Relaxed structures from a DFT study of Mg on Zn's site at the intrinsic stacking fault on (111) in ZnSe (F-43m)

They can include metastable forms and reference structures, such as a clean host or a free molecule. Learned potentials proposed many of the starting structures, and made any amorphous part.

A guest at one site (MgSe96Zn95), relaxed in r2SCAN:
192
Lattice="12.0207 -6.9402 0 0 13.8803 0 0 0 26.1967" pbc="T T T"
Se 6.011 -3.47 2.442
Se 10.018 -3.468 2.442
Se 4.008 -0.001 2.442
Se 8.014 0.001 2.444
Se 2.003 3.472 2.442
Se 6.01 3.471 2.442
Se 10.016 3.471 2.442
Se 0 6.941 2.442
Se 4.007 6.941 2.444
Se 8.013 6.939 2.442
Se 2.005 10.411 2.442
Se 0 0.001 2.53
Zn 8.015 -4.627 3.259
Zn 2.016 -1.163 3.286
Zn 6.011 -1.156 3.261
Zn 10.017 -1.155 3.261
Zn 0 2.329 3.286
Zn 4.006 2.314 3.259
Zn 8.013 2.314 3.261
Zn 2.003 5.785 3.261
Zn 6.01 5.784 3.261
Zn 10.005 5.777 3.286
Zn 0 9.255 3.259
Zn 4.008 9.254 3.261
Se 8.014 -4.627 5.713
Se 2.012 -1.161 5.734
Se 6.012 -1.157 5.715
Se 10.018 -1.154 5.715
Se 0 2.323 5.734
Se 4.006 2.314 5.713
Se 8.012 2.313 5.715
Se 2.003 5.786 5.715
Se 6.009 5.783 5.715
Se 10.009 5.779 5.734
Se 0 9.255 5.713
Se 4.009 9.254 5.715
Zn 10.016 -5.782 6.536
Zn 4.015 -2.317 6.542
Zn 8.016 -2.313 6.532
Zn 2.005 1.158 6.536
Zn 6.009 1.156 6.532
Zn 10.017 1.159 6.531
Zn 0 4.637 6.542
Zn 4.005 4.627 6.532
Zn 8.006 4.623 6.542
Zn 2.004 8.099 6.532
Zn 6.012 8.096 6.532
Zn 0 11.566 6.536
Se 10.017 -5.782 8.989
Se 4.01 -2.315 8.992
Se 8.015 -2.313 8.985
Se 2.004 1.158 8.989
Se 6.01 1.157 8.985
Se 10.017 1.158 8.985
Se 0 4.631 8.992
Se 4.006 4.627 8.985
Se 8.011 4.626 8.992
Se 2.004 8.098 8.985
Se 6.011 8.097 8.985
Se 0 11.567 8.989
Zn 6.014 -3.471 9.811
Zn 10.017 -3.469 9.809
Zn 0 0.001 9.809
Zn 4.008 0.001 9.809
Zn 8.014 0.001 9.807
Zn 2.004 3.472 9.809
Zn 6.007 3.469 9.811
Zn 10.017 3.47 9.809
Zn 0 6.945 9.811
Zn 4.007 6.941 9.807
Zn 8.013 6.941 9.809
Zn 2.004 10.41 9.809
Se 6.012 -3.47 12.268
Se 10.017 -3.469 12.267
Se 0 0.001 12.267
Se 4.007 0.001 12.267
Se 8.014 0.001 12.266
Se 2.004 3.471 12.267
Se 6.009 3.47 12.268
Se 10.017 3.47 12.267
Se 0 6.942 12.268
Se 4.007 6.941 12.266
Se 8.013 6.941 12.267
Se 2.003 10.41 12.267
Zn 10.017 -5.783 13.091
Zn 4.007 -2.313 13.089
Zn 8.014 -2.312 13.092
Zn 2.003 1.157 13.091
Zn 6.011 1.157 13.092
Zn 10.016 1.157 13.092
Zn 0 4.628 13.089
Zn 4.006 4.628 13.092
Zn 8.014 4.627 13.089
Zn 2.004 8.097 13.092
Zn 6.01 8.097 13.092
Zn 0 11.568 13.091
Se 10.017 -5.783 15.549
Se 4.006 -2.312 15.546
Se 8.014 -2.312 15.549
Se 2.003 1.157 15.549
Se 6.011 1.157 15.549
Se 10.017 1.157 15.549
Se 0 4.626 15.546
Se 4.007 4.628 15.549
Se 8.015 4.628 15.546
Se 2.004 8.097 15.549
Se 6.01 8.097 15.549
Se 0 11.568 15.549
Zn 6.008 -3.468 16.364
Zn 10.017 -3.469 16.366
Zn 0 0.001 16.368
Zn 4.007 0 16.366
Zn 8.014 0.001 16.369
Zn 2.003 3.471 16.366
Zn 6.012 3.472 16.364
Zn 10.017 3.471 16.366
Zn 0 6.939 16.364
Zn 4.007 6.941 16.369
Zn 8.014 6.941 16.366
Zn 2.004 10.411 16.366
Se 6.005 -3.466 18.816
Se 10.017 -3.47 18.818
Se 0 0.001 18.82
Se 4.006 0.001 18.818
Se 8.014 0.001 18.822
Se 2.004 3.47 18.818
Se 6.016 3.474 18.816
Se 10.018 3.471 18.818
Se 0 6.935 18.816
Se 4.007 6.941 18.822
Se 8.014 6.941 18.818
Se 2.003 10.411 18.818
Zn 8.008 -4.623 19.626
Zn 2.004 -1.156 19.636
Zn 6.009 -1.155 19.638
Zn 10.017 -1.158 19.638
Zn 0 2.314 19.637
Zn 4.013 2.317 19.626
Zn 8.016 2.315 19.638
Zn 2.004 5.782 19.638
Zn 6.012 5.786 19.638
Zn 10.017 5.784 19.637
Zn 0 9.248 19.626
Zn 4.005 9.255 19.637
Se 8 -4.618 22.076
Se 2.002 -1.155 22.09
Se 6.007 -1.153 22.091
Se 10.017 -1.16 22.091
Se 0 2.313 22.09
Se 4.02 2.322 22.076
Se 8.018 2.316 22.091
Se 2.004 5.78 22.091
Se 6.014 5.787 22.091
Se 10.019 5.785 22.09
Se 0 9.239 22.076
Se 4.003 9.256 22.091
Zn 10 -5.773 22.888
Zn 4.005 -2.311 22.911
Zn 8.01 -2.31 22.908
Zn 2.02 1.167 22.888
Zn 6.014 1.16 22.908
Zn 10.017 1.153 22.908
Zn 0 4.625 22.911
Zn 4.011 4.63 22.908
Zn 8.016 4.629 22.911
Zn 2.003 8.093 22.908
Zn 6.006 8.1 22.908
Zn 0 11.549 22.888
Se 9.948 -5.743 25.335
Se 2.073 1.198 25.335
Se 0 11.487 25.335
Se 4.004 -2.311 25.366
Se 8 -2.302 25.362
Se 10.015 1.141 25.362
Se 6.026 1.164 25.362
Se 0 4.624 25.366
Se 4.02 4.638 25.362
Se 8.017 4.629 25.366
Se 2.005 8.081 25.362
Se 5.995 8.104 25.362
Zn 6.006 -3.467 26.185
Zn 10.001 -3.449 26.182
Mg 0 0.001 26.185
Zn 4.033 0.004 26.182
Zn 8.014 0.001 26.187
Zn 10.007 3.446 26.182
Zn 2.019 3.492 26.182
Zn 6.015 3.473 26.185
Zn 0 6.936 26.185
Zn 4.007 6.941 26.187
Zn 7.988 6.945 26.182
Zn 2.013 10.387 26.183
